Relaxed structures from a DFT study of Ti on Hf's site near the interface of amorphous HfO2 on amorphous SiO2

They can include metastable forms and reference structures, such as a clean host or a free molecule. Learned potentials proposed many of the starting structures, and made any amorphous part.

A periodic cell (Hf39O150Si35Ti, charge -3, net moment 1 μB), relaxed in r2SCAN:
225
Lattice="11 0 0 0 11 0 0 0 24.3671" pbc="T T T"
Hf 7.896 7.434 0.015
O 6.931 1.378 0.374
O 1.218 3.37 0.503
O 0.718 9.053 0.506
O 9.284 2.903 0.948
O 8.832 5.875 1.044
Hf 10.616 4.792 1.14
Hf 4.284 7.548 1.194
O 6.33 6.669 1.404
Hf 0.108 10.671 1.503
O 2.087 0.259 1.562
O 8.589 8.611 1.568
O 4.432 1.221 1.699
Hf 7.301 10.219 1.7
O 5.24 9.324 1.812
O 9.054 0.3 1.878
Hf 2.433 2.249 1.943
Hf 7.42 5.256 2.425
O 0.555 6.005 2.407
O 4.098 3.488 2.466
O 2.766 8.838 2.461
O 3.29 6.533 2.601
O 7.268 3.127 2.728
Hf 3.765 10.479 2.744
O 0.267 1.519 2.824
O 6.149 0.33 3.047
Hf 9.311 2.135 3.023
O 9.649 4.319 3.009
O 10.982 9.094 3.004
Hf 5.574 2.256 3.236
O 1.655 3.64 3.374
Hf 1.502 7.651 3.45
Hf 9.206 8.237 3.504
O 7.594 9.451 3.628
O 5.758 5.164 3.689
O 2.916 1.299 3.81
Hf 3.682 4.988 3.753
O 7.944 6.564 3.893
O 8.44 0.948 4.388
Hf 0.167 4.877 4.408
O 10.583 6.957 4.561
O 4.311 9.992 4.678
O 1.986 5.933 4.78
Hf 1.304 2.031 4.879
O 10.222 2.861 4.919
Hf 6.294 10.325 4.895
O 5.653 1.579 5.117
O 2.007 8.643 5.194
O 3.912 3.759 5.401
Hf 6.484 6.219 5.376
O 5.977 8.254 5.384
O 9.415 8.968 5.449
O 0.277 0.302 5.516
O 4.38 6.273 5.546
O 1.326 3.814 5.885
O 7.382 4.415 5.869
Hf 9.226 0.05 5.956
Hf 4.007 8.349 6.096
O 10.12 5.229 6.261
Hf 8.971 3.52 6.52
Hf 9.864 7.233 6.503
O 2.453 1.569 6.629
Hf 4.429 2.187 6.575
O 7.325 10.503 6.633
Hf 2.733 5.112 6.661
Hf 1.064 9.848 6.712
O 7.906 6.808 6.95
O 8.538 1.635 7.061
O 2.933 9.781 7.276
O 4.989 0.402 7.44
O 0.528 7.954 7.362
O 3.169 6.99 7.554
O 10.017 10.15 7.652
O 6.004 2.728 7.815
O 5.077 8.67 7.867
O 3.458 3.625 8.009
O 0.012 2.892 8.075
O 1.271 5.435 8.097
Hf 6.908 0.823 8.155
O 5.622 5.649 8.287
O 1.115 0.143 8.483
Hf 1.759 2.026 8.515
O 8.765 4.107 8.496
Hf 7.669 5.906 8.787
Hf 4.039 10.338 8.92
Hf 1.734 7.305 8.987
O 9.678 6.458 9.095
Hf 10.783 4.54 9.171
Hf 5.137 3.868 9.312
Hf 4.846 7.337 9.298
O 3.45 1.296 9.491
O 6.14 10.37 9.535
O 8.448 1.008 9.59
Hf 10.352 10.543 9.562
O 3.176 8.599 9.661
O 6.918 7.47 9.784
O 0.459 8.795 9.829
O 3.417 6.024 10.036
O 6.907 4.52 10.193
O 5.977 2.117 10.253
O 1.401 3.483 10.278
Hf 8.009 2.79 10.506
O 9.043 9.181 10.544
O 0.835 6.105 10.555
O 0.047 0.925 10.786
O 9.839 3.653 10.881
Hf 10.271 7.507 10.874
Hf 7.071 9.276 10.911
O 4.004 3.678 11.048
O 5.129 8.304 11.28
O 3.947 10.605 11.292
Hf 4.274 1.661 11.432
Hf 2.491 5 11.463
Hf 0.266 2.542 11.796
O 8.898 6.525 11.994
Si 4.188 9.284 12.177
O 7.283 10.761 12.176
O 2.393 1.888 12.319
O 7.979 2.273 12.397
O 0.251 7.896 12.542
O 0.937 4.294 12.945
O 2.902 8.654 12.945
Si 7.05 1.101 13.035
O 5.492 1.547 12.986
O 7.216 8.165 13.011
O 3.397 5.836 13.055
Si 8.338 7.028 13.389
O 5.154 9.702 13.449
O 0.289 1.794 13.681
Si 1.838 1.397 13.781
O 2.02 10.831 13.969
Si 0.009 7.618 14.089
Si 6.116 8.635 14.163
O 9.592 4.15 14.331
O 7.647 5.867 14.271
O 9.411 7.799 14.346
Si 2.308 9.309 14.315
Si 0.189 4.569 14.377
Si 4.271 5.998 14.381
O 5.302 7.273 14.432
O 7.529 0.828 14.574
O 5.059 4.588 14.624
O 0.384 6.147 14.61
O 2.764 2.155 14.857
O 0.961 8.642 14.894
Si 8.377 4.775 15.218
O 7 9.335 15.336
O 3.402 9.248 15.508
O 0.744 3.89 15.73
O 7.211 3.804 15.827
O 3.421 6.233 15.763
Si 7.681 10.784 15.772
Si 5.585 3.886 15.987
Si 3.383 1.965 16.331
O 4.936 2.417 16.257
O 9.232 10.775 16.31
O 9.119 5.52 16.447
O 0.317 1.442 16.716
O 3.066 0.475 16.835
Si 0.908 2.946 17.014
Si 3.359 9.904 16.979
O 6.855 0.274 17.073
O 5.029 4.787 17.239
Si 4.147 6.162 17.214
O 2.501 2.899 17.323
Si 10.076 0.639 17.407
O 5.224 7.343 17.474
O 4.762 9.863 17.7
O 2.338 9.031 17.867
Si 8.857 5.752 18.019
O 9.169 1.82 18.084
O 7.465 6.46 18.241
Si 6.174 10.359 18.202
O 0.159 3.501 18.341
O 3.028 6.428 18.347
O 7.021 9.004 18.469
O 10.038 6.633 18.639
Si 6.366 7.53 18.613
O 10.621 10.72 18.631
O 8.68 4.312 18.706
Si 9.698 3.101 18.929
Si 2.554 7.866 18.988
O 5.971 0.171 19.566
O 1.173 7.597 19.689
Si 10.633 7.331 19.969
O 5.856 7.255 20.115
O 3.591 8.445 20.076
Si 10.035 10.366 20.123
O 8.522 10.906 20.131
O 9.948 8.765 20.261
O 9.716 2.866 20.529
Si 7.125 0.494 20.646
O 7.209 2.102 20.704
Si 4.647 7.752 21.099
O 10.47 6.358 21.232
O 10.867 0.09 21.292
Si 8.382 2.93 21.449
O 7.775 4.397 21.699
O 3.906 6.48 21.743
O 5.191 8.843 22.138
O 6.778 10.896 22.071
O 1.285 1.978 22.487
O 5.189 4.35 22.523
Si 0.669 0.454 22.678
O 2.57 4.357 22.679
O 1.126 7.734 22.701
Si 10.766 6.842 22.778
O 1.835 10.314 22.8
O 8.677 2.234 22.873
Si 6.71 4.812 22.861
Si 3.893 5.315 22.879
O 6.819 6.378 23.056
Si 5.778 10.054 23.084
O 9.479 7.683 23.253
Si 2.034 3.043 23.457
O 10.95 5.546 23.716
Si 1.76 8.904 23.664
O 10.806 0.457 24.028
O 3.319 2.274 24.117
O 6.893 9.31 24.111
O 7.131 3.925 24.204
O 3.243 8.511 24.151
Ti 5.007 1.333 24.253
Si 8.045 2.545 24.342
O 4.019 5.916 24.341

A periodic cell (Hf39O150Si35Ti, charge -4, net moment 2 μB), relaxed in r2SCAN:
225
Lattice="11 0 0 0 11 0 0 0 24.3671" pbc="T T T"
Hf 7.85 7.407 0.018
O 7.149 1.176 0.42
O 1.145 3.401 0.52
O 0.683 9.043 0.513
O 9.316 2.887 0.985
O 8.789 5.836 1.044
Hf 10.592 4.794 1.149
Hf 4.267 7.56 1.187
O 6.308 6.648 1.427
O 8.583 8.606 1.549
Hf 0.11 10.667 1.527
O 2.075 0.26 1.597
Hf 7.288 10.262 1.627
O 4.402 1.249 1.705
O 5.228 9.314 1.818
Hf 2.446 2.264 1.914
O 9.119 0.262 1.971
O 0.535 6.021 2.415
O 4.093 3.525 2.477
Hf 7.415 5.259 2.465
O 2.764 8.849 2.476
O 3.271 6.535 2.592
O 7.256 3.139 2.724
Hf 3.777 10.502 2.729
O 0.273 1.54 2.872
O 6.137 0.325 3.022
Hf 9.306 2.128 3.042
O 9.632 4.335 3.032
O 10.987 9.095 3.018
Hf 5.551 2.251 3.188
O 1.655 3.672 3.386
Hf 1.493 7.665 3.447
Hf 9.184 8.264 3.476
O 7.588 9.469 3.606
O 5.75 5.187 3.725
O 2.926 1.332 3.825
Hf 3.672 5.008 3.756
O 7.938 6.588 3.919
O 8.395 0.968 4.416
Hf 0.158 4.891 4.41
O 10.568 6.971 4.56
O 4.315 10.01 4.681
O 1.973 5.955 4.796
Hf 1.304 2.045 4.853
O 10.202 2.874 4.937
Hf 6.306 10.343 4.867
O 5.638 1.593 5.091
O 1.997 8.665 5.207
O 3.908 3.808 5.432
Hf 6.469 6.248 5.39
O 5.98 8.278 5.394
O 9.409 8.998 5.44
O 0.266 0.321 5.528
O 4.362 6.32 5.552
O 1.319 3.822 5.898
O 7.379 4.447 5.903
Hf 9.216 0.069 5.962
Hf 4.002 8.383 6.09
O 10.115 5.247 6.279
Hf 4.431 2.202 6.545
Hf 8.968 3.536 6.527
Hf 9.853 7.26 6.478
O 2.46 1.574 6.619
O 7.308 10.525 6.635
Hf 2.72 5.134 6.659
Hf 1.048 9.863 6.712
O 7.906 6.84 6.966
O 8.531 1.653 7.08
O 2.913 9.795 7.297
O 0.51 7.963 7.368
O 4.972 0.43 7.463
O 3.163 7.009 7.567
O 10.002 10.155 7.657
O 5.993 2.746 7.808
O 5.067 8.69 7.874
O 3.44 3.628 8.021
O 0.003 2.905 8.096
O 1.265 5.447 8.117
Hf 6.896 0.838 8.154
O 5.615 5.66 8.279
O 1.09 0.178 8.49
Hf 1.769 2.056 8.482
O 8.759 4.112 8.517
Hf 7.665 5.912 8.782
Hf 4.027 10.35 8.928
Hf 1.723 7.322 8.985
O 9.664 6.454 9.139
Hf 10.776 4.552 9.187
Hf 5.123 3.879 9.304
Hf 4.836 7.345 9.292
O 3.419 1.297 9.514
O 6.133 10.378 9.543
O 8.438 1.018 9.598
Hf 10.342 10.56 9.565
O 3.17 8.604 9.679
O 6.908 7.473 9.788
O 0.45 8.812 9.833
O 3.426 6.02 10.036
O 5.966 2.123 10.247
O 6.891 4.529 10.197
O 1.393 3.493 10.291
Hf 8.002 2.803 10.503
O 9.032 9.186 10.545
O 0.841 6.13 10.574
O 0.008 0.906 10.845
O 9.832 3.658 10.898
Hf 10.268 7.524 10.882
Hf 7.061 9.279 10.906
O 3.999 3.681 11.053
O 5.124 8.305 11.29
O 3.945 10.609 11.306
Hf 4.268 1.668 11.43
Hf 2.489 5.007 11.459
Hf 0.262 2.546 11.801
O 8.917 6.524 12.018
Si 4.183 9.284 12.184
O 7.278 10.755 12.186
O 2.389 1.886 12.33
O 7.963 2.278 12.397
O 0.235 7.944 12.556
O 0.946 4.301 12.95
Si 7.044 1.1 13.036
O 5.485 1.544 12.991
O 7.212 8.156 13.014
O 2.895 8.659 12.954
O 3.404 5.84 13.053
Si 8.341 7.03 13.402
O 5.149 9.696 13.46
O 0.289 1.818 13.699
Si 1.832 1.401 13.79
O 1.993 10.832 13.98
Si 10.997 7.636 14.096
Si 6.117 8.632 14.165
O 9.599 4.14 14.333
O 7.653 5.864 14.282
Si 2.298 9.313 14.323
Si 0.193 4.576 14.375
Si 4.274 5.994 14.379
O 5.305 7.268 14.444
O 9.401 7.811 14.367
O 7.531 0.829 14.576
O 5.063 4.581 14.62
O 0.369 6.158 14.595
O 2.771 2.143 14.867
O 0.958 8.641 14.915
Si 8.384 4.764 15.219
O 7.008 9.332 15.333
O 3.395 9.256 15.511
O 0.762 3.924 15.737
O 7.214 3.796 15.825
O 3.418 6.219 15.758
Si 7.696 10.779 15.768
Si 5.588 3.876 15.983
Si 3.385 1.956 16.341
O 4.941 2.406 16.259
O 9.254 10.764 16.29
O 9.136 5.5 16.448
O 0.336 1.463 16.668
O 3.063 0.471 16.86
Si 0.917 2.961 17.008
Si 3.361 9.897 16.99
O 6.878 0.258 17.077
O 5.03 4.775 17.233
Si 4.141 6.146 17.211
O 2.509 2.906 17.325
Si 10.106 0.649 17.369
O 5.206 7.333 17.476
O 4.777 9.859 17.681
O 2.353 9.011 17.877
O 9.179 1.836 18.004
Si 8.855 5.746 18.015
O 7.448 6.434 18.2
Si 6.19 10.337 18.199
O 0.161 3.49 18.342
O 3.016 6.398 18.339
O 7.025 8.973 18.453
O 10.021 6.646 18.632
Si 6.36 7.505 18.608
O 10.71 10.763 18.592
O 8.685 4.31 18.709
Si 9.688 3.084 18.906
Si 2.56 7.837 18.993
O 5.99 0.132 19.571
O 1.177 7.559 19.685
O 8.577 10.955 19.936
Si 10.629 7.338 19.963
O 5.865 7.221 20.109
O 3.605 8.405 20.073
Si 10.077 10.394 20.069
O 9.98 8.794 20.212
O 9.67 2.786 20.488
Si 7.19 0.353 20.639
O 7.177 1.944 20.889
Si 4.654 7.703 21.109
O 10.43 6.374 21.224
O 10.837 0.107 21.288
Si 8.39 2.833 21.487
O 7.746 4.29 21.688
O 3.906 6.411 21.706
O 7.045 10.472 21.937
O 5.17 8.755 22.181
O 1.236 1.992 22.497
O 5.154 4.281 22.54
Si 0.636 0.462 22.69
O 2.53 4.357 22.69
O 1.081 7.74 22.692
Si 10.72 6.849 22.78
O 1.789 10.309 22.796
O 8.817 2.202 22.901
Si 6.694 4.686 22.876
Si 3.878 5.281 22.881
Si 5.838 10.043 23.017
O 6.838 6.245 23.097
O 9.43 7.681 23.244
Si 1.978 3.054 23.485
O 10.91 5.554 23.717
Si 1.719 8.902 23.665
O 10.787 0.452 24.047
O 6.856 9.241 24.13
Ti 5.013 1.328 24.167
O 3.217 2.305 24.204
O 7.094 3.72 24.165
O 3.192 8.499 24.159
O 4.02 5.923 24.323
Si 8.121 2.42 24.364

A periodic cell (Hf39O150Si35Ti), relaxed in HSE06:
225
Lattice="11 0 0 0 11 0 0 0 24.3671" pbc="T T T"
O 6.993 3.615 0.093
Si 7.991 2.34 0.203
Hf 7.877 7.341 0.232
Ti 3.426 10.953 0.365
O 1.136 3.313 0.541
Hf 4.318 7.432 0.809
O 7.038 1.217 0.949
O 1.069 8.631 0.948
O 9.288 2.793 1.105
Hf 10.526 4.627 1.138
O 6.177 8.029 1.248
O 1.789 0.27 1.384
O 8.957 8.681 1.43
O 8.637 5.84 1.545
Hf 7.324 10.121 1.549
Hf 10.936 10.508 1.549
O 3.671 9.43 1.593
O 4.086 0.958 1.817
O 9.052 0.148 2.015
Hf 2.323 2.196 2.035
O 0.625 5.844 2.26
O 3.385 6.73 2.423
O 4.156 3.393 2.572
Hf 5.676 1.982 2.768
O 0.151 1.313 2.902
O 5.834 10.838 2.938
O 7.383 3.026 2.99
Hf 1.496 7.649 3.037
Hf 9.237 1.898 3.131
O 0.089 9.204 3.11
O 9.801 4.127 3.225
Hf 7.887 4.979 3.277
O 1.475 3.445 3.381
Hf 9.267 8.3 3.438
O 7.493 9.163 3.369
Hf 3.691 10.428 3.378
O 5.971 5.527 3.65
Hf 3.992 5.151 3.686
O 2.619 1.066 3.871
O 2.727 8.767 4.235
Hf 0.396 4.979 4.311
O 10.871 7.083 4.335
O 8.155 0.612 4.363
O 8.307 6.693 4.388
O 2.178 5.973 4.57
O 5.43 1.701 4.695
Hf 6.597 10.155 4.873
Hf 1.15 1.949 4.965
O 10.011 2.312 5.149
O 4.595 10.174 5.141
O 3.889 3.901 5.314
O 9.285 9.094 5.346
O 7.648 4.443 5.468
O 4.46 6.311 5.545
O 6.103 8.205 5.465
O 0.291 0.162 5.691
Hf 6.534 6.26 5.728
O 1.275 3.851 5.798
O 10.192 5.288 6.007
Hf 9.198 0.321 6.064
Hf 4.071 8.382 6.082
Hf 9.83 7.287 6.194
Hf 4.449 2.221 6.352
O 2.431 1.639 6.605
Hf 9.107 3.607 6.572
Hf 2.737 5.146 6.564
O 7.294 10.655 6.697
O 8.382 1.828 7.136
O 8.065 6.808 7.074
O 0.459 8.025 7.109
Hf 0.805 10.067 7.241
O 2.759 9.704 7.302
O 3.129 7.017 7.413
O 4.889 0.555 7.509
O 5.92 2.881 7.606
O 5.05 8.73 7.845
O 9.799 10.331 7.767
O 3.43 3.68 7.924
O 0.015 3.042 8.01
O 1.256 5.493 8.026
O 5.846 5.774 8.041
Hf 6.77 0.98 8.222
Hf 1.836 2.236 8.495
O 8.818 4.247 8.474
O 0.899 0.452 8.695
Hf 1.67 7.4 8.771
Hf 7.807 6.03 8.944
Hf 4.022 10.329 8.913
Hf 5.12 4.002 9.235
Hf 10.834 4.619 9.243
O 9.799 6.48 9.273
Hf 4.904 7.366 9.303
O 3.341 1.259 9.498
O 8.435 1.118 9.633
O 3.188 8.479 9.63
O 0.429 8.932 9.554
O 6.083 10.427 9.561
Hf 10.091 10.803 9.735
O 6.929 7.588 9.789
O 3.825 5.77 9.905
O 5.977 2.195 10.049
O 6.885 4.619 10.171
O 1.403 3.527 10.272
O 1.093 6.27 10.492
Hf 7.988 2.902 10.571
O 9.066 9.251 10.632
O 9.857 3.677 10.887
Hf 10.433 7.677 10.893
O 4.003 3.62 10.998
Hf 7.052 9.337 10.969
O 10.835 0.897 11.145
O 5.123 8.321 11.274
O 3.904 10.568 11.268
Hf 4.221 1.645 11.387
Hf 2.614 5.055 11.432
Hf 0.299 2.603 11.899
O 9.037 6.613 11.917
O 7.359 10.876 12.118
Si 4.205 9.294 12.211
O 2.398 1.876 12.348
O 7.87 2.418 12.427
O 0.385 7.965 12.565
O 5.464 1.532 12.902
O 7.293 8.174 12.938
Si 7.031 1.159 13.029
O 1.047 4.347 12.96
O 3.513 5.892 12.979
O 2.977 8.694 13.068
Si 8.444 7.052 13.326
O 5.266 9.719 13.399
O 0.353 1.906 13.779
Si 1.879 1.429 13.853
O 2.022 10.861 14.03
Si 0.093 7.652 14.109
Si 6.214 8.636 14.12
O 7.756 5.875 14.183
O 9.673 4.168 14.275
Si 4.346 6.033 14.347
O 9.489 7.831 14.293
Si 0.266 4.591 14.409
O 5.394 7.288 14.385
Si 2.357 9.36 14.425
O 7.537 0.855 14.534
O 5.081 4.604 14.588
O 0.448 6.174 14.606
O 2.815 2.173 14.914
O 1.011 8.661 14.959
Si 8.431 4.763 15.156
O 7.134 9.32 15.256
O 3.424 9.331 15.639
O 7.235 3.815 15.738
O 3.492 6.304 15.713
Si 7.693 10.803 15.727
O 0.744 3.936 15.803
Si 5.618 3.923 15.964
O 4.944 2.485 16.303
Si 3.396 2.022 16.411
O 9.153 5.437 16.43
O 9.191 10.887 16.37
O 0.276 1.506 16.823
O 6.711 0.21 16.921
O 3.092 0.54 16.948
Si 0.891 3.001 17.107
Si 3.344 9.968 17.126
O 5.101 4.868 17.193
Si 4.218 6.239 17.168
O 2.489 2.951 17.381
O 5.317 7.402 17.419
Si 10.038 0.698 17.503
O 4.698 9.885 17.937
Si 8.934 5.734 17.994
O 2.328 9.088 18.023
O 7.63 6.602 18.178
Si 6.168 10.403 18.186
O 9.161 1.835 18.286
O 3.101 6.5 18.306
O 0.148 3.525 18.455
O 10.201 6.539 18.555
Si 6.436 7.547 18.583
O 7 9.069 18.574
O 10.554 10.695 18.67
O 8.693 4.361 18.801
Si 9.697 3.144 19.091
Si 2.594 7.86 19.062
O 6.176 0.434 19.392
O 1.238 7.525 19.804
Si 10.678 7.24 19.919
O 5.885 7.08 20.032
O 3.636 8.315 20.223
O 9.911 8.641 20.171
Si 10.05 10.242 20.15
O 8.612 10.901 20.435
Si 7.167 0.574 20.63
O 9.728 2.935 20.713
O 7.273 2.153 20.863
Si 4.722 7.485 21.092
O 10.424 6.251 21.174
O 0.084 10.742 21.3
Si 8.428 2.899 21.691
O 3.983 6.196 21.728
O 6.452 10.876 21.864
O 7.871 4.355 22.108
O 5.445 8.419 22.217
O 5.234 4.112 22.585
O 1.051 1.757 22.668
O 2.585 4.045 22.714
Si 10.439 6.731 22.722
Si 0.565 0.197 22.769
O 0.671 7.797 22.823
Si 3.909 5.02 22.859
Si 6.024 9.766 22.899
O 8.608 2.051 23.083
O 9.087 7.486 23.082
Si 6.661 4.573 23.18
O 1.877 10.221 23.246
Si 1.946 2.803 23.531
O 6.64 6.084 23.677
O 3.137 8.092 23.743
O 10.614 5.489 23.763
Si 1.644 8.616 23.786
O 4.848 10.468 23.779
O 7.255 9.457 23.911
O 10.553 10.904 23.968
O 3.08 1.905 24.265
O 3.996 5.629 24.341

A periodic cell (Hf39O150Si35Ti), relaxed in HSE06:
225
Lattice="11 0 0 0 11 0 0 0 24.3671" pbc="T T T"
O 7.077 3.695 0.034
O 4.019 5.637 0
Si 8.071 2.426 0.175
Hf 7.82 7.369 0.216
Ti 3.313 10.987 0.442
O 1.107 3.399 0.529
O 1.022 8.573 0.691
Hf 4.207 7.433 0.861
O 7.153 1.293 0.958
O 9.344 2.891 1.095
Hf 10.533 4.741 1.107
O 6.083 7.727 1.243
Hf 10.91 10.22 1.225
O 1.582 0.326 1.371
O 9.04 8.795 1.371
O 8.618 5.927 1.542
Hf 7.51 10.288 1.596
O 3.533 9.445 1.669
O 4.014 0.947 1.883
O 9.307 0.262 1.987
Hf 2.298 2.306 2.097
O 0.539 5.994 2.271
O 4.312 3.361 2.508
O 3.312 6.732 2.5
Hf 5.739 1.983 2.783
O 5.878 10.842 2.903
O 7.461 3.017 3.016
O 0.143 9.162 3.015
O 0.371 1.956 3.1
Hf 9.335 1.998 3.135
O 1.99 3.998 3.178
O 9.809 4.202 3.232
Hf 1.543 7.657 3.207
Hf 7.838 5.016 3.25
O 7.538 9.14 3.283
Hf 9.315 8.268 3.413
Hf 3.699 10.485 3.441
Hf 3.84 5.033 3.64
O 5.927 5.454 3.675
O 2.611 1.124 3.936
O 8.207 0.583 4.287
Hf 0.407 5.016 4.275
O 8.298 6.685 4.367
O 10.855 7.105 4.401
O 2.731 8.845 4.353
O 5.415 1.716 4.694
O 2.117 6.099 4.7
Hf 6.643 10.095 4.838
Hf 1.101 1.871 5.084
O 9.96 2.272 5.216
O 4.659 10.185 5.157
O 9.246 9.075 5.307
O 3.889 3.922 5.357
O 6.104 8.182 5.434
O 7.63 4.437 5.464
O 4.419 6.334 5.569
O 0.265 0.115 5.73
O 1.274 3.811 5.672
Hf 6.469 6.216 5.684
O 10.193 5.275 6.012
Hf 9.156 0.335 6.064
Hf 4.073 8.389 6.1
Hf 9.783 7.264 6.212
Hf 4.434 2.221 6.362
Hf 9.073 3.619 6.576
Hf 2.732 5.178 6.577
O 2.436 1.623 6.672
O 7.264 10.668 6.658
O 8.011 6.769 7.06
O 0.424 8.002 7.126
O 8.339 1.832 7.15
O 2.723 9.698 7.335
Hf 0.759 10.031 7.317
O 4.869 0.557 7.528
O 3.159 7.011 7.48
O 5.893 2.885 7.618
O 9.741 10.334 7.778
O 3.398 3.687 7.949
O 5.044 8.748 7.859
O 0.021 3.057 7.985
O 1.241 5.493 8.016
O 5.8 5.756 8.073
Hf 6.74 0.986 8.229
Hf 1.823 2.236 8.54
O 8.797 4.241 8.486
O 0.841 0.468 8.728
Hf 1.657 7.391 8.788
Hf 7.769 6.025 8.942
Hf 4.005 10.324 8.931
Hf 5.086 4.006 9.25
Hf 10.809 4.62 9.237
O 9.771 6.484 9.255
Hf 4.874 7.359 9.301
O 3.32 1.247 9.517
O 0.407 8.94 9.534
O 8.404 1.136 9.646
O 6.073 10.433 9.575
O 3.167 8.482 9.654
O 6.906 7.592 9.784
Hf 10.036 10.834 9.751
O 3.794 5.774 9.936
O 5.949 2.197 10.058
O 6.858 4.622 10.188
O 1.371 3.527 10.282
O 1.058 6.267 10.491
Hf 7.955 2.914 10.591
O 9.037 9.261 10.633
O 9.831 3.685 10.89
Hf 10.396 7.685 10.878
O 3.969 3.617 11.015
Hf 7.023 9.333 10.982
O 10.784 0.898 11.18
O 5.104 8.313 11.28
O 3.889 10.562 11.275
Hf 4.193 1.642 11.399
Hf 2.591 5.056 11.454
Hf 0.266 2.608 11.911
O 8.993 6.631 11.898
O 7.333 10.87 12.145
Si 4.176 9.282 12.213
O 2.362 1.864 12.345
O 7.841 2.415 12.446
O 0.338 7.966 12.556
O 5.431 1.533 12.911
Si 6.995 1.158 13.046
O 1.038 4.35 12.956
O 3.494 5.886 13.003
O 7.261 8.18 12.962
O 2.938 8.68 13.054
Si 8.407 7.045 13.319
O 5.225 9.709 13.41
O 0.335 1.921 13.794
Si 1.852 1.414 13.851
O 1.968 10.843 14.011
Si 0.055 7.647 14.102
Si 6.179 8.64 14.143
O 7.734 5.844 14.151
O 9.672 4.155 14.271
O 9.452 7.812 14.295
Si 0.261 4.59 14.407
Si 4.335 6.018 14.367
O 5.377 7.281 14.411
Si 2.316 9.347 14.411
O 7.453 0.872 14.569
O 5.076 4.588 14.591
O 0.428 6.173 14.595
O 2.819 2.124 14.906
O 0.972 8.654 14.954
Si 8.418 4.748 15.137
O 7.076 9.345 15.286
O 3.39 9.315 15.616
O 7.235 3.788 15.721
O 3.491 6.272 15.742
Si 7.68 10.816 15.745
O 0.766 3.945 15.793
Si 5.62 3.888 15.954
O 4.962 2.437 16.275
O 9.223 10.895 16.264
Si 3.414 1.981 16.398
O 9.124 5.445 16.405
O 0.314 1.495 16.767
O 6.824 0.224 17.04
O 3.107 0.509 16.964
Si 0.925 2.987 17.078
Si 3.36 9.933 17.11
O 5.103 4.811 17.198
Si 4.229 6.188 17.191
Si 10.061 0.686 17.416
O 2.521 2.935 17.356
O 5.331 7.343 17.446
O 4.759 9.837 17.837
Si 8.936 5.704 17.98
O 2.368 9.048 18.029
O 9.194 1.815 18.217
O 7.615 6.521 18.235
Si 6.2 10.348 18.223
O 3.124 6.451 18.339
O 0.191 3.494 18.433
O 10.201 6.53 18.511
Si 6.444 7.501 18.612
O 7.037 9.008 18.565
O 10.544 10.655 18.566
O 8.733 4.318 18.769
Si 9.736 3.103 19.047
Si 2.607 7.818 19.073
O 6.106 0.262 19.523
O 1.239 7.457 19.781
Si 10.669 7.225 19.881
O 5.89 7.093 20.075
O 9.949 8.649 20.122
Si 10.07 10.245 20.063
O 3.626 8.305 20.242
O 8.62 10.858 20.395
Si 7.18 0.511 20.678
O 9.77 2.872 20.663
O 7.309 2.1 20.815
O 10.312 6.271 21.14
Si 4.733 7.519 21.13
O 0.15 10.82 21.136
Si 8.463 2.864 21.63
O 4.012 6.222 21.77
O 7.891 4.323 21.983
O 6.574 10.934 22.033
O 5.452 8.516 22.206
Si 0.575 0.228 22.635
O 5.261 4.124 22.584
O 0.739 7.78 22.601
O 1.058 1.791 22.66
O 2.618 4.051 22.733
Si 10.419 6.808 22.669
Si 3.94 5.029 22.88
Si 5.944 9.839 22.988
O 8.665 2.086 23.06
Si 6.722 4.597 23.079
O 9.145 7.637 23.132
O 1.868 10.249 23.136
O 6.773 6.13 23.468
Si 1.927 2.837 23.556
Si 1.688 8.612 23.576
O 10.602 5.576 23.727
O 3.189 8.131 23.66
O 10.478 10.851 23.735
O 4.724 10.545 23.793
O 7.1 9.483 24.095
O 3.026 1.937 24.346
